Relaxed crystal structures

Ac2IrHg (Fm-3m), relaxed in r2SCAN:
{"group": "Fm-3m", "cell": {"a": 7.708}, "sites": [["Ac", "8c", 0.25, 0.25, 0.25], ["Ir", "4a", 0, 0, 0], ["Hg", "4b", 0.5, 0.5, 0.5]]}

Ac2IrHg (R3m), relaxed in r2SCAN:
{"group": "R3m", "cell": {"a": 4.227, "c": 25.382}, "sites": [["Ac", "3a", 0, 0, 0], ["Ac", "3a", 0, 0, 0.1422], ["Ir", "3a", 0, 0, 0.7374], ["Hg", "3a", 0, 0, 0.5698]]}

Lu2IrHg (Fm-3m), relaxed in r2SCAN:
{"group": "Fm-3m", "cell": {"a": 6.934}, "sites": [["Lu", "8c", 0.25, 0.25, 0.25], ["Ir", "4a", 0, 0, 0], ["Hg", "4b", 0.5, 0.5, 0.5]]}

Lu2IrHg (P4/mmm), relaxed in r2SCAN:
{"group": "P4/mmm", "cell": {"a": 3.373, "c": 7.435}, "sites": [["Lu", "2h", 0.5, 0.5, 0.2217], ["Ir", "1a", 0, 0, 0], ["Hg", "1b", 0, 0, 0.5]]}

Lu2IrPt (P4/mmm), relaxed in r2SCAN:
{"group": "P4/mmm", "cell": {"a": 3.34, "c": 6.865}, "sites": [["Lu", "2h", 0.5, 0.5, 0.2455], ["Ir", "1a", 0, 0, 0], ["Pt", "1b", 0, 0, 0.5]]}
